Relaxed structures: amorphous Sb53Ge10Ga7Se30

A learned potential made each cell by melting and quenching, and DFT then relaxed it at 0 K.

A cell of the glass, with its volume free (7 Ga, 10 Ge, 53 Sb and 30 Se atoms), relaxed in r2SCAN+rVV10:
100
Lattice="14.4055 0 0 0 14.4055 0 0 0 14.4055" pbc="T T T"
Se 0.356 7.993 0.139
Sb 14.376 10.625 0.249
Sb 11.549 11.334 0.532
Ga 12.647 6.947 0.578
Ge 5.447 10.933 0.726
Se 13.264 13.56 0.713
Ga 10.026 4.364 0.976
Se 8.423 6.132 1.139
Se 5.23 8.588 1.279
Se 5.971 0.201 1.368
Sb 1.181 4.433 1.567
Sb 11.914 1.616 1.746
Ga 7.933 1.516 1.893
Ge 9.949 7.728 1.927
Se 9.913 14.352 1.969
Sb 2.857 2.125 2.058
Se 2.661 12.931 2.239
Sb 5.147 5.633 2.404
Sb 2.513 8.887 2.402
Se 11.992 7.038 2.905
Sb 14.261 11.615 3.017
Sb 5.137 12.519 3
Se 11.585 11.066 3.213
Se 10.703 3.567 3.258
Sb 2.548 6.141 3.428
Se 8.842 9.118 3.425
Ge 13.667 0.562 3.638
Sb 5.084 3.128 3.688
Ge 8.277 3.063 3.843
Ge 2.068 0.287 3.956
Ga 10.337 13.136 4.011
Se 0.36 9.268 4.164
Se 4.084 9.885 4.362
Sb 6.298 7.159 4.549
Se 8.232 12.249 4.724
Sb 14.386 3.083 4.982
Sb 4.447 0.446 5.406
Sb 10.031 7.563 5.375
Se 12.094 14.138 5.443
Sb 8.133 5.255 5.573
Ga 2.095 10.197 5.654
Ge 7.068 14.137 5.744
Se 8.475 1.665 5.829
Sb 14.115 5.901 5.867
Sb 3.865 3.866 6.182
Sb 11.909 2.389 6.4
Se 1.174 12.394 6.354
Sb 4.14 6.803 6.452
Sb 12.516 9.94 6.745
Se 8.535 8.679 7.154
Sb 1.346 2.342 7.421
Sb 11.698 5.656 7.529
Se 5.015 11.667 7.548
Se 2.017 9.108 7.745
Sb 3.193 13.58 7.69
Sb 6.062 3.645 7.967
Sb 1.419 5.345 8.137
Sb 10.03 10.71 8.055
Ga 0.279 10.834 8.159
Sb 7.03 13.22 8.241
Se 13.248 1.658 8.476
Ge 12.634 7.984 8.565
Sb 6.078 6.956 8.672
Sb 5.41 1.069 9.097
Sb 9.329 1.856 9.225
Se 12.016 12.894 9.431
Se 9.306 5.613 9.684
Sb 13.072 4.297 9.823
Sb 5.894 9.665 9.931
Sb 4.454 4.992 10.042
Sb 0.454 7.565 9.953
Ge 10.98 9.11 10.03
Se 2.877 2.123 10.616
Ge 10.299 14.167 10.552
Sb 0.71 11.09 10.824
Sb 10.506 3.714 11.096
Se 8.916 12.301 11.115
Sb 0.516 13.983 11.121
Sb 7.245 1.712 11.208
Sb 12.303 11.138 11.381
Se 13.299 6.299 11.571
Sb 9.908 7.256 11.722
Sb 3.645 9.08 11.679
Sb 5.068 13.121 11.739
Sb 6.57 4.442 11.925
Sb 7.466 8.814 12.237
Sb 0.933 2.905 12.253
Ge 3.925 1.056 12.58
Se 10.964 0.659 12.654
Ga 12.881 13.695 12.723
Sb 7.603 13.402 13.146
Sb 5.26 7.342 13.377
Sb 3.495 11.401 13.418
Sb 2.649 4.886 13.504
Sb 1.62 0.498 13.763
Sb 4.951 3.167 13.984
Se 12.043 4.778 14.152
Se 8.661 2.677 14.343
Se 10.905 8.641 14.291
Sb 7.934 10.784 14.336

A cell of the glass, with its volume free (7 Ga, 10 Ge, 53 Sb and 30 Se atoms), relaxed in r2SCAN+rVV10:
100
Lattice="14.319 0 0 0 14.319 0 0 0 14.319" pbc="T T T"
Sb 4.961 6.602 0.182
Sb 7.88 7.603 0.94
Sb 11.609 12.641 0.94
Ga 11.517 2.331 0.952
Se 12.039 4.659 1.041
Ge 6.069 11.507 1.359
Se 2.591 5.467 1.542
Sb 14.045 11.198 1.535
Sb 1.094 2.698 1.59
Se 6.166 2.689 1.633
Ga 8.348 3.798 1.601
Sb 8.187 13.061 1.617
Se 4.154 12.909 1.667
Se 13.294 0.912 1.789
Sb 0.374 6.973 2.006
Se 9.677 1.991 2.421
Sb 3.229 9.354 2.399
Sb 9.437 9.647 2.365
Se 8.164 5.821 2.823
Sb 4.402 6.792 3.01
Sb 11.56 7.85 3.122
Sb 13.655 4.544 3.16
Sb 5.951 9.769 3.382
Sb 13.18 10.053 4.068
Sb 10.677 12.601 4.182
Se 0.065 13.384 4.324
Sb 12.375 0.717 4.378
Se 2.963 1.188 4.353
Sb 1.288 8.439 4.354
Sb 8.07 13.895 4.376
Sb 4.37 3.34 4.793
Sb 11.006 4.034 5.158
Sb 1.922 4.829 5.194
Ge 4.396 13.683 5.273
Sb 9.97 6.87 5.361
Sb 6.577 11.688 5.494
Se 2.729 11.898 5.916
Se 8.634 9.992 6.042
Sb 0.44 2.543 6.136
Se 8.802 2.832 6.203
Sb 13.479 6.714 6.453
Se 4.765 8.87 6.689
Sb 0.702 13.222 6.872
Sb 10.976 12.26 7.089
Ga 4.349 2.529 7.292
Sb 13.438 10.742 7.301
Se 11.801 0.465 7.403
Ga 7.114 8.753 7.406
Se 4.956 0.234 7.525
Sb 12.71 4.155 7.51
Ge 2.864 5.878 7.533
Se 7.467 6.38 7.453
Sb 11.237 8.002 7.701
Sb 1.337 8.088 7.803
Ge 9.542 1.309 7.855
Sb 4.703 10.973 8.228
Sb 8.045 13.402 8.216
Se 2.065 2.281 8.257
Sb 5.344 6.261 8.94
Se 5.547 3.611 9.197
Sb 1.202 4.609 9.244
Sb 10.215 5.766 9.451
Se 6.81 9.927 9.519
Se 1.935 13.124 9.7
Se 9.706 2.511 9.937
Se 2.916 9.553 9.922
Sb 9.691 11.701 10
Se 13.629 1.792 10.074
Se 14.201 7.614 10.098
Sb 13.081 10.375 10.256
Sb 6.472 14.23 10.48
Ge 7.396 2.485 10.562
Se 11.983 12.968 10.624
Ge 1.28 11.151 10.896
Ga 1.036 0.568 11.131
Sb 9.079 7.82 11.213
Se 11.982 5.307 11.367
Se 3.2 1.815 11.468
Sb 2.73 4.409 11.726
Sb 6.538 6.684 11.66
Ga 12.882 3.084 11.909
Sb 4.413 12.283 12.044
Sb 8.278 12.852 12.324
Ge 6.942 4.153 12.377
Sb 3.188 8.379 12.504
Sb 0.331 7.45 12.779
Se 11.256 1.565 12.982
Ga 12.462 13.711 12.963
Sb 6.467 10.628 13.121
Se 0.549 13.941 13.249
Sb 13.17 9.958 13.437
Sb 2.236 10.996 13.435
Sb 0.376 4.249 13.499
Se 9.08 4.207 13.578
Sb 10.133 6.685 13.64
Ge 3.239 1.884 13.97
Ge 5.043 3.801 14.03
Sb 10.33 10.367 14.007
Ge 4.662 14.134 13.996
Sb 7.19 0.781 14.191

A cell of the glass, with its volume free (7 Ga, 10 Ge, 53 Sb and 30 Se atoms), relaxed in r2SCAN+rVV10:
100
Lattice="14.4118 0 0 0 14.4118 0 0 0 14.4118" pbc="T T T"
Se 9.359 2.282 0.14
Se 2.361 13.717 0.124
Sb 4.95 10.672 0.685
Se 12.906 3.703 0.907
Ge 6.005 8.234 0.851
Sb 13.531 0.781 1.036
Sb 10.258 7.715 1.097
Ge 4.25 4.166 1.233
Sb 1.38 6.377 1.234
Se 5.713 0.427 1.338
Se 13.599 12.351 1.291
Sb 8.396 5.533 1.454
Sb 13.823 8.272 2.146
Sb 7.44 11.512 2.154
Sb 1.767 3.706 2.313
Se 3.379 7.247 2.655
Sb 8.663 14.194 2.879
Sb 11.937 11.178 2.968
Ga 11.868 3.123 3.108
Sb 9.177 3.335 3.211
Sb 6.88 7.239 3.206
Sb 8.979 9.255 3.179
Sb 11.823 6.579 3.286
Se 12.686 0.781 3.476
Ge 5.009 1.22 3.48
Sb 5.619 3.856 3.553
Sb 3.265 9.664 3.848
Sb 2.297 0.915 3.959
Sb 5.645 11.889 4.389
Sb 1.874 12.456 4.554
Sb 0.622 8.881 4.664
Sb 10.785 13.323 4.706
Sb 3.07 4.642 4.795
Se 13.198 4.067 4.922
Sb 6.799 14.401 5.08
Sb 13.695 11.362 5.257
Sb 11.316 8.421 5.467
Sb 9.357 4.593 5.845
Se 9.988 1.472 6.102
Sb 4.551 8.378 6.197
Sb 3.337 2.148 6.321
Sb 8.772 7.334 6.343
Sb 6.946 10.208 6.353
Se 9.598 11.627 6.521
Sb 12.653 2.203 6.708
Sb 6.778 3.558 6.663
Sb 1.246 7.422 7.051
Ge 2.42 11.847 7.124
Sb 12.875 6.846 7.322
Se 4.332 13.278 7.363
Sb 4.924 5.759 7.755
Ge 8.397 1.89 7.934
Sb 1.097 2.797 7.917
Sb 11.474 4.431 8.227
Se 0.528 13.188 8.218
Ga 9.578 12.924 8.522
Sb 3.418 9.634 8.559
Sb 5.77 11.456 8.703
Se 7.583 14.272 8.839
Sb 2.28 5.195 9.011
Se 11.595 14.281 9.011
Sb 9.272 6.684 9.104
Sb 11.692 8.195 9.594
Se 7.466 8.684 9.583
Sb 13.369 11.64 9.821
Se 9.477 2.936 9.865
Sb 1.07 0.824 10.052
Se 13.339 4.294 10.129
Se 0.448 9.577 10.205
Sb 5.867 6.816 10.325
Sb 3.858 0.043 10.547
Se 5.105 2.96 10.549
Se 9.402 11.533 10.531
Ge 10.423 0.931 10.761
Se 3.135 11.994 11.035
Ge 12.581 6.237 11.257
Sb 3.818 8.442 11.487
Sb 3.23 4.386 11.716
Ge 9.057 13.494 11.784
Se 13.922 12.957 12.084
Se 12.136 1.724 12.225
Sb 5.855 10.298 12.299
Sb 6.948 2.276 12.441
Se 1.46 2.575 12.455
Ga 14.356 9.04 12.534
Se 10.617 5.651 12.551
Se 0.072 6.625 12.618
Se 6.874 13.97 12.574
Sb 7.138 5.712 12.811
Ga 1.729 12.053 12.948
Ge 3.219 0.923 13.031
Se 12.06 9.563 13.062
Sb 7.895 8.456 13.347
Ga 11.164 3.604 13.62
Ga 12.429 11.784 13.623
Se 10.209 12.861 13.911
Sb 4.543 6.365 13.962
Se 1.643 9.91 14
Ga 11.151 0.656 14.325
Ge 4.959 2.178 14.287

A cell of the glass, with its volume free (7 Ga, 10 Ge, 53 Sb and 30 Se atoms), relaxed in r2SCAN+rVV10:
100
Lattice="14.4119 0 0 0 14.4119 0 0 0 14.4119" pbc="T T T"
Sb 9.711 6.258 0.105
Sb 2.88 4.46 0.181
Sb 2.49 8.218 0.244
Se 10.223 10.595 0.448
Ge 8.393 2.127 0.52
Sb 2.605 11.107 0.461
Se 13.993 4.263 0.673
Sb 5.26 8.659 1.066
Ga 11.701 3.679 1.26
Se 2.955 0.235 1.387
Se 13.249 12.944 1.482
Ga 11.22 14.353 1.653
Sb 5.243 1.623 1.89
Se 7.347 3.904 2.099
Sb 14.049 8.358 2.137
Se 10.985 5.807 2.312
Sb 5.028 11.229 2.501
Sb 0.914 10.842 2.809
Se 11.557 1.929 2.913
Sb 3.747 3.868 2.853
Sb 8.322 8.251 3.028
Se 9.551 13.085 2.995
Sb 11.382 9.293 3.119
Sb 1.539 2.055 3.297
Ge 8.136 2.824 4.057
Se 4.128 7.431 4.301
Sb 3.231 10.055 4.447
Ga 8.712 0.397 4.531
Sb 7.023 10.267 4.521
Sb 11.531 11.882 4.512
Ge 5.309 1.07 4.555
Ge 12.593 5.063 4.807
Sb 0.876 4.3 5.105
Se 6.64 13.639 5.12
Sb 9.775 4.517 5.321
Sb 12.418 7.772 5.314
Se 6.166 3.118 5.484
Sb 8.244 6.968 5.569
Sb 2.909 1.132 5.679
Ge 2.32 6.47 5.743
Se 2.465 12.984 5.716
Se 13.443 0.685 5.958
Ge 5.716 8.392 6.07
Sb 0.687 8.55 6.277
Sb 9.61 11.081 6.595
Se 13.617 11.268 6.739
Se 9.602 0.654 6.82
Ga 0.411 13.376 6.89
Sb 10.228 8.317 7.245
Sb 12.752 4.918 7.574
Ga 11.853 0.559 7.733
Sb 8.679 3.447 7.738
Se 3.59 6.009 7.767
Sb 0.643 3.191 7.86
Se 4.976 11.523 7.922
Sb 3.797 9.13 8.009
Se 6.176 0.624 8.414
Sb 11.771 12.086 8.366
Se 7.596 5.854 8.471
Sb 14.034 7.299 8.716
Ge 1.57 5.464 8.964
Sb 5.573 3.161 9.107
Se 7.891 9.305 9.154
Sb 3.743 14.31 9.244
Se 0.589 13.957 9.255
Sb 10.789 4.202 9.567
Sb 8.133 13.705 9.897
Sb 6.479 11.373 10.012
Sb 11.493 1.537 10.233
Se 3.357 2.349 10.221
Sb 1.287 11.629 10.258
Sb 13.034 10.472 10.419
Sb 4.733 8.361 10.729
Se 7.533 2.918 10.985
Sb 8.065 5.571 11.01
Se 10.881 7.827 10.952
Sb 14 2.63 11.178
Sb 5.128 5.591 11.201
Ga 9.12 9.423 11.228
Sb 13.288 5.416 11.378
Se 9.773 11.82 11.385
Sb 1.837 5.476 11.628
Se 4.351 13.316 11.597
Sb 2.042 8.343 11.732
Sb 12.653 12.806 12.058
Ge 6.549 14.267 12.153
Se 0.898 12.579 12.672
Sb 5.714 10.175 12.99
Ge 11.833 7.11 13.074
Se 7.821 8.712 13.081
Sb 6.168 2.4 13.287
Sb 10.171 3.617 13.473
Sb 2.593 1.628 13.587
Ga 9.235 12.445 13.704
Se 10.388 0.13 13.799
Sb 13.703 9.045 13.782
Sb 14.112 1.898 14.018
Sb 5.522 5.392 13.981
Se 6.866 12.69 14.054
Ge 12.404 11.367 14.27

A cell of the glass, with its volume free (7 Ga, 10 Ge, 53 Sb and 30 Se atoms), relaxed in r2SCAN+rVV10:
100
Lattice="14.4818 0 0 0 14.4818 0 0 0 14.4818" pbc="T T T"
Sb 14.362 6.087 0.068
Se 7.104 4.265 0.291
Sb 7.076 8.462 0.276
Sb 13.554 3.246 0.622
Ge 10.405 6.159 0.586
Sb 11.88 8.425 0.553
Se 4.473 0.204 0.815
Se 14.301 11.234 0.96
Ge 5.691 12.62 0.966
Se 3.27 3.424 1.126
Sb 8.293 12.729 1.537
Sb 7.49 2.11 1.68
Ge 11.542 4.415 1.882
Sb 5.169 5.108 1.876
Sb 3.021 8.569 1.967
Sb 8.426 6.806 2.241
Sb 9.794 9.349 2.441
Ge 10.031 2.592 2.544
Se 11.325 0.577 2.596
Sb 0.728 7.039 2.744
Se 4.44 11.539 2.691
Sb 1.222 0.104 2.795
Sb 6.505 10.035 3.325
Sb 1.078 2.972 3.429
Sb 12.343 8.312 3.408
Sb 12.694 5.481 4.039
Sb 7.382 14.054 4
Ga 10.017 14.215 4.452
Se 1.67 10.122 4.599
Sb 3.536 14.463 4.562
Se 2.309 6.193 4.733
Sb 13.669 11.108 4.697
Sb 5.578 7.716 4.768
Ge 9.645 3.234 4.89
Sb 3.492 2.873 5.022
Se 10.737 12.014 5.082
Sb 14.007 13.987 5.07
Se 7.392 3.782 5.159
Se 13.945 2.819 5.565
Sb 7.325 11.597 5.588
Se 10.711 5.194 5.705
Ga 1.535 8.147 5.949
Sb 8.211 7.893 6.017
Se 10.562 1.367 6.263
Sb 4.527 11.612 6.387
Sb 1.77 13.817 6.816
Ga 7.689 5.425 6.935
Se 13.825 7.721 6.86
Ge 4.904 9.051 6.986
Sb 1.61 2.311 7.096
Se 6.542 1.028 7.242
Ge 13.266 10.007 7.2
Ga 10.83 12.096 7.507
Ga 8.817 0.821 7.856
Sb 0.687 4.927 7.92
Se 5.405 4.902 7.868
Se 11.017 9.749 7.928
Se 2.882 8.241 7.994
Se 8.717 12.891 8.442
Se 12.62 13.432 8.411
Sb 6.948 8.525 8.623
Ge 5.899 2.684 8.8
Sb 11.35 6.017 8.78
Sb 12.85 3.502 8.939
Se 3.722 1.756 9.118
Se 8.886 5.148 9.058
Sb 4.555 12.441 9.106
Sb 14.28 11.597 9.158
Se 9.751 1.727 9.893
Sb 2.565 10.395 10.021
Se 1.981 5.459 10.157
Ge 6.186 10.614 10.189
Sb 5.333 6.431 10.294
Ga 9.276 13.938 10.64
Se 0.92 14.396 10.555
Ga 2.946 3.314 10.79
Sb 9.491 8.764 10.907
Sb 7.365 2.95 11.034
Se 4.519 9.117 11.302
Sb 13.854 4.099 11.549
Sb 11.655 6.911 11.527
Sb 13.209 10.464 11.69
Se 4.97 4.08 11.919
Se 10.793 12.657 11.928
Sb 2.191 12.706 12.135
Sb 7.092 14.438 12.061
Ge 7.111 11.708 12.23
Sb 1.271 1.981 12.324
Sb 7.662 7.018 12.274
Sb 0.828 8.542 12.276
Sb 9.774 4.998 12.73
Sb 4.054 0.412 12.761
Se 12.005 2.888 13.017
Sb 9.443 10.665 13.138
Sb 14.008 12.761 13.343
Se 5.194 11.212 13.599
Sb 2.322 4.847 13.655
Sb 8.926 0.49 14.25
Sb 4.377 7.034 14.355
Sb 1.923 10.181 14.352

A cell of the glass, with its volume free (7 Ga, 10 Ge, 53 Sb and 30 Se atoms), relaxed in r2SCAN+rVV10:
100
Lattice="14.274 0 0 0 14.274 0 0 0 14.274" pbc="T T T"
Sb 1.662 3.312 0.283
Ge 13.104 13.99 0.273
Se 8.131 1.334 0.452
Sb 2.512 9.969 0.451
Ga 5.871 2.075 0.587
Sb 5.296 10.789 0.806
Sb 13.519 10.127 1.047
Ge 10.814 9.32 1.121
Ga 6.452 8.431 1.342
Sb 0.842 6.032 1.669
Se 8.476 4.865 1.796
Sb 12.355 5.058 1.86
Se 4.836 6.777 1.99
Ge 8.461 12.149 2.183
Se 1.803 13.006 2.429
Sb 9.306 1.945 2.715
Se 5.177 2.966 2.74
Sb 13.344 13.241 2.833
Ga 6.348 5.157 2.873
Sb 8.576 9.323 2.876
Sb 6.047 13.123 2.883
Sb 1.764 2.087 2.997
Sb 2.059 8.403 3.079
Se 10.075 13.655 3.277
Sb 13.187 1.842 3.423
Se 2.223 4.505 3.857
Sb 6.792 1.407 4.266
Sb 9.681 6.783 4.377
Se 12.198 7.94 4.41
Se 0.453 10.012 4.433
Ge 2.118 11.759 4.458
Se 4.18 10.387 4.573
Se 6.934 5.833 5.112
Sb 12.734 5.553 5.285
Ge 6.038 11.941 5.349
Se 2.97 7.14 5.439
Se 10.109 3.517 5.545
Sb 7.82 9.953 5.582
Sb 10.233 11.529 5.594
Sb 3.648 1.271 5.748
Ga 1.089 5.512 5.805
Ge 7.687 3.621 5.997
Sb 13.78 1.834 6.304
Sb 13.739 13.212 6.413
Ga 3.422 9.205 6.667
Sb 2.36 13.162 6.71
Se 7.893 0.536 6.863
Sb 10.952 1.414 6.906
Sb 4.274 4.676 6.953
Sb 11.679 9.594 7.201
Sb 9.812 7.394 7.305
Se 1.832 4.372 7.833
Se 5.457 8.692 7.829
Sb 5.453 0.737 7.942
Sb 9.523 12.98 8.005
Se 1.872 10.274 8.086
Sb 5.249 12.083 8.094
Sb 12.223 5.922 8.175
Sb 0.116 8.135 8.232
Se 7.869 4.303 8.318
Ge 4.371 6.756 8.701
Se 13.259 12.601 8.922
Se 7.613 11.503 9.017
Sb 5.635 3.377 9.267
Sb 13.26 3.433 9.345
Sb 10.619 2.426 9.635
Ge 2.074 6.838 9.689
Sb 10.797 10.422 9.827
Sb 8.852 8.326 9.914
Sb 1.409 13.188 9.929
Se 5.836 6.243 10.527
Se 3.439 1.28 10.578
Sb 13.182 9.023 10.811
Sb 11.175 6.886 10.971
Se 2.642 8.831 11.117
Sb 0.035 1.098 11.155
Sb 11.558 0.248 11.328
Se 7.299 0.638 11.305
Se 4.77 12.111 11.35
Sb 2.261 4.863 11.52
Ga 7.026 2.995 11.605
Sb 13.682 5.025 11.741
Ge 5.029 0.131 11.872
Se 8.979 4.254 12.066
Sb 5.272 8.299 12.066
Sb 6.918 11.096 12.662
Sb 1.582 11.998 12.698
Sb 12.98 11.745 12.993
Se 5.499 3.925 13.317
Sb 2.881 7.299 13.331
Se 9.715 10.195 13.422
Se 7.512 7.493 13.588
Sb 1.225 0.511 13.683
Sb 13.843 7.723 13.732
Ga 7.615 5.109 13.846
Sb 11.386 1.688 13.875
Sb 8.976 12.793 13.918
Ge 13.299 3.563 14.008
Se 4.557 0.171 14.213
Sb 11.073 6.869 14.179
